Relaxed structures from a DFT study of interstitial Cl in amorphous In-Ga-Zn oxide (In:Ga:Zn = 2:1:1)

They can include metastable forms and reference structures, such as a clean host or a free molecule. Learned potentials proposed many of the starting structures, and made any amorphous part.

A periodic cell (ClGa18In36O99Zn18, charge -1), relaxed in r2SCAN:
172
Lattice="13.0015 0 0 0 13.0015 0 0 0 13.0015" pbc="T T T"
O 0.462 0.37 0.03
O 3.167 1.638 0.024
O 12.096 6.327 0.069
Zn 7.253 2.805 0.178
In 2.753 3.634 0.191
O 0.726 4.134 0.266
O 7.831 6.265 0.449
Ga 2.158 12.62 0.402
In 9.55 12.65 0.437
O 6.578 0.929 0.586
In 1.127 6.38 0.611
O 11.239 11.407 0.553
Ga 7.805 8.111 0.72
In 3.84 8.569 0.729
O 9.583 8.687 0.659
O 5.693 3.943 0.846
O 4.415 10.595 0.763
Ga 9.235 5.179 0.964
O 3.158 5.546 0.954
O 5.452 7.341 1.03
Zn 4.705 1.333 1.14
O 11.321 3.608 1.334
O 1.896 8.242 1.274
O 1.126 11.229 1.384
Ga 9.98 2.415 1.521
O 8.459 3.59 1.702
O 12.12 8.648 1.721
Ga 0.773 9.497 1.94
In 12.522 12.64 1.878
O 3.258 12.975 1.874
O 8.86 11.455 2.031
O 10.566 0.74 2.089
In 10.417 9.922 2.112
O 2.459 3.215 2.283
In 0.182 3.552 2.333
O 10.006 5.956 2.428
O 7.317 8.764 2.423
Zn 6.876 0.663 2.611
O 0.362 1.441 2.719
O 0.99 5.618 2.683
In 4.171 11.275 2.74
Ga 2.912 4.983 2.78
Zn 7.265 10.635 2.755
O 5.452 2.013 2.852
In 6.209 3.998 2.909
Zn 11.333 7.268 2.906
Zn 2.391 1.396 2.994
In 5.691 7.502 3.141
O 4.179 9.018 3.081
O 6.057 11.988 3.273
O 4.659 5.548 3.409
O 11.493 11.329 3.35
O 7.339 5.611 3.718
O 8.311 1.08 3.819
O 10.064 8.626 3.832
O 0.881 9.451 3.814
In 9.683 12.434 3.842
Ga 9.161 5.313 3.917
O 9.917 3.686 4.369
O 0.65 12.385 4.366
O 3.196 0.98 4.64
O 12.873 3.408 4.647
O 2.474 4.549 4.62
In 12.655 1.224 4.746
In 0.973 6.203 4.73
O 11.915 6.509 4.688
Zn 8.331 9.083 4.708
Ga 12.841 10.75 4.687
O 8.252 11.062 4.695
O 3.419 11.22 4.657
Zn 4.977 1.639 4.751
In 2.804 9.235 4.774
Ga 9.298 2.078 5.037
O 10.684 0.823 5.133
O 5.886 3.493 5.062
O 6.547 8.02 5.091
O 2.726 7.18 5.152
Zn 11.446 4.55 5.359
In 4.354 4.898 5.477
Zn 6.685 11.899 5.472
Ga 2.29 12.544 5.472
O 9.37 6.188 5.574
Zn 7.365 6.346 5.648
In 10.774 8.053 5.835
O 11.665 10.084 5.949
O 5.898 0.507 6.029
O 1.146 1.258 6.202
In 1.498 3.375 6.222
O 1.401 10.921 6.357
O 8.905 8.749 6.577
O 8.617 2.329 6.694
O 3.598 3.329 6.731
Zn 6.941 3.323 6.67
O 1.004 5.425 6.743
O 3.711 9.046 6.75
Cl 0.544 8.173 6.892
In 5.756 8.762 6.901
O 4.791 6.231 7.027
O 7.372 5.223 7.236
O 6.671 10.639 7.15
O 11.263 4.531 7.293
In 2.819 6.95 7.344
O 3.066 12.651 7.444
In 12.78 10.561 7.741
In 4.926 0.709 7.832
In 9.394 5.511 7.789
In 8.963 10.329 7.833
O 10.791 7.13 7.911
In 2.904 10.581 7.959
O 9.419 12.296 8.148
O 12.561 12.618 8.129
O 0.507 2.833 8.225
In 1.314 0.824 8.257
In 8.224 1.047 8.343
O 6.386 2.324 8.254
In 12.689 5.949 8.313
Ga 3.756 3.621 8.514
O 2.529 4.987 8.806
O 6.075 8.056 8.816
O 10.975 10.034 8.767
O 3.428 1.816 8.927
In 11.474 3.167 8.929
In 6.114 6.008 8.859
O 6.466 12.781 8.986
O 10.347 1.461 9.13
Ga 6.264 10.958 9.096
Ga 10.992 12.722 9.058
O 1.29 10.258 9.231
O 4.532 10.387 9.238
O 2.947 7.663 9.297
O 9.593 4.131 9.435
Ga 11.131 8.301 9.386
O 5.189 4.26 9.463
O 7.833 10.031 9.621
O 12.781 7.554 9.653
O 8.061 6.297 9.755
Zn 1.249 3.633 9.895
Ga 6.371 2.901 10.108
O 12.568 4.659 10.058
Zn 4.6 8.503 10.085
O 1.22 1.269 10.363
O 7.938 1.723 10.376
Zn 8.066 8.134 10.403
In 3.159 5.849 10.611
In 1.389 8.623 10.592
Ga 8.697 4.926 10.827
O 10.042 8.06 10.812
O 11.612 12.598 10.85
In 3.278 1.355 10.991
O 5.094 6.516 11.007
O 5.333 1.708 11.075
Zn 9.754 1.934 11.063
O 2.793 3.724 11.103
O 11.667 2.439 11.339
O 5.899 11.363 11.285
Ga 12.773 0.964 11.446
In 6.78 0.256 11.486
O 7.152 4.067 11.469
O 3.542 9.202 11.636
O 1.788 6.866 11.706
Zn 7.692 10.442 11.664
O 12.79 9.362 11.832
O 8.523 12.103 11.781
O 3.011 12.276 11.779
Ga 4.242 10.91 11.915
Zn 12.119 11.07 11.855
O 7.191 8.703 12.089
In 11.936 4.392 12.22
O 9.847 4.822 12.249
In 11.258 8.098 12.541
In 5.876 5.703 12.763
O 9.23 1.71 12.935

A periodic cell (ClGa18In36O99Zn18, charge -1), relaxed in HSE06:
172
Lattice="13.0015 0 0 0 13.0015 0 0 0 13.0015" pbc="T T T"
O 0.466 0.379 0.025
O 3.191 1.668 0.017
O 12.119 6.334 0.05
Zn 7.241 2.838 0.186
In 2.721 3.633 0.191
O 0.717 4.148 0.269
Ga 2.147 12.602 0.408
In 9.555 12.628 0.427
O 7.809 6.277 0.475
O 11.242 11.405 0.537
O 6.583 0.967 0.589
In 1.133 6.377 0.614
Ga 7.836 8.121 0.733
In 3.808 8.585 0.698
O 9.615 8.66 0.679
O 4.351 10.599 0.772
O 5.717 3.991 0.875
Ga 9.212 5.183 0.963
O 3.144 5.521 0.964
O 5.384 7.35 1.049
Zn 4.703 1.342 1.149
O 11.354 3.58 1.322
O 1.888 8.245 1.273
O 1.101 11.236 1.384
Ga 10.004 2.401 1.468
O 8.498 3.568 1.66
O 12.126 8.652 1.73
In 12.501 12.653 1.847
Ga 0.775 9.5 1.945
O 3.25 12.979 1.867
O 8.886 11.437 2.02
O 10.56 0.728 2.07
In 10.437 9.921 2.111
O 2.43 3.213 2.29
In 0.187 3.544 2.342
O 10.011 5.929 2.428
O 7.29 8.77 2.409
Zn 6.867 0.683 2.622
O 0.341 1.419 2.729
O 0.988 5.619 2.691
Zn 7.279 10.647 2.747
In 4.162 11.28 2.745
Ga 2.898 4.981 2.785
O 5.443 2.03 2.862
In 6.163 4.017 2.936
Zn 11.316 7.266 2.909
Zn 2.37 1.381 2.995
In 5.645 7.55 3.14
O 4.156 9.046 3.117
O 6.046 11.992 3.235
O 11.499 11.343 3.335
O 4.646 5.571 3.428
O 7.361 5.549 3.728
O 8.321 1.07 3.815
O 10.074 8.638 3.832
O 0.887 9.478 3.811
In 9.684 12.437 3.819
Ga 9.177 5.285 3.921
O 9.925 3.674 4.404
O 0.644 12.385 4.444
O 12.879 3.403 4.637
O 2.47 4.567 4.625
O 3.161 0.99 4.653
In 0.975 6.206 4.736
O 11.925 6.518 4.694
Zn 8.347 9.099 4.726
Ga 12.821 10.754 4.667
O 8.241 11.074 4.66
O 3.421 11.237 4.655
In 12.659 1.224 4.756
Zn 4.945 1.642 4.759
In 2.781 9.269 4.809
Ga 9.305 2.058 5.037
O 10.691 0.81 5.11
O 5.854 3.5 5.082
O 6.556 8.003 5.083
O 2.69 7.215 5.179
Zn 11.462 4.544 5.369
In 4.335 4.898 5.489
Zn 6.671 11.893 5.467
Ga 2.297 12.536 5.491
O 9.379 6.188 5.568
Zn 7.373 6.32 5.623
In 10.787 8.048 5.833
O 11.693 10.07 5.947
O 5.854 0.488 6.024
O 1.123 1.298 6.223
In 1.489 3.386 6.23
O 1.451 10.878 6.378
O 8.949 8.777 6.577
O 8.59 2.276 6.68
O 3.571 3.349 6.743
Zn 6.941 3.316 6.676
O 0.986 5.415 6.742
O 3.723 9.055 6.76
Cl 0.532 8.153 6.915
In 5.75 8.732 6.88
O 4.779 6.229 7.018
O 6.671 10.599 7.111
O 7.388 5.224 7.24
O 11.26 4.526 7.303
In 2.827 6.973 7.346
O 3.052 12.663 7.457
In 12.809 10.552 7.73
In 4.921 0.712 7.836
In 9.403 5.508 7.784
O 10.789 7.119 7.914
In 9.011 10.314 7.866
In 2.916 10.588 7.974
O 12.586 12.6 8.126
O 9.434 12.283 8.164
In 1.313 0.841 8.259
In 8.218 1.023 8.339
O 6.386 2.307 8.253
O 0.499 2.838 8.252
In 12.683 5.939 8.307
Ga 3.758 3.63 8.522
O 2.54 4.998 8.817
O 6.05 8.036 8.789
O 11.008 10.012 8.755
O 3.442 1.826 8.936
In 11.477 3.18 8.947
In 6.125 6.004 8.857
O 6.469 12.759 8.931
Ga 6.278 10.944 9.013
Ga 11.017 12.739 9.037
O 10.362 1.468 9.107
O 1.303 10.237 9.227
O 4.552 10.401 9.228
O 2.943 7.661 9.298
O 9.598 4.144 9.431
O 5.213 4.257 9.44
Ga 11.153 8.287 9.383
O 12.792 7.53 9.648
O 7.82 10.016 9.6
O 8.049 6.292 9.775
Zn 1.249 3.659 9.895
Ga 6.375 2.885 10.1
O 12.561 4.673 10.062
Zn 4.592 8.516 10.066
O 1.24 1.245 10.361
O 7.939 1.69 10.357
Zn 8.1 8.119 10.439
In 3.159 5.858 10.616
In 1.378 8.609 10.58
Ga 8.695 4.913 10.827
O 10.068 8.073 10.812
O 11.628 12.609 10.831
In 3.283 1.363 10.995
Zn 9.766 1.894 11.038
O 5.087 6.491 11.027
O 5.338 1.688 11.055
O 2.786 3.743 11.11
O 11.684 2.448 11.325
O 5.882 11.405 11.32
Ga 12.786 0.97 11.436
In 6.788 0.268 11.516
O 7.167 4.035 11.461
O 3.558 9.222 11.625
Zn 7.635 10.452 11.629
O 1.822 6.894 11.727
O 12.777 9.357 11.805
Zn 12.115 11.071 11.836
O 8.504 12.094 11.797
O 3.005 12.292 11.791
Ga 4.234 10.93 11.923
O 7.219 8.701 12.107
In 11.93 4.396 12.229
O 9.848 4.857 12.252
In 11.273 8.094 12.54
In 5.855 5.738 12.796
O 9.274 1.667 12.903
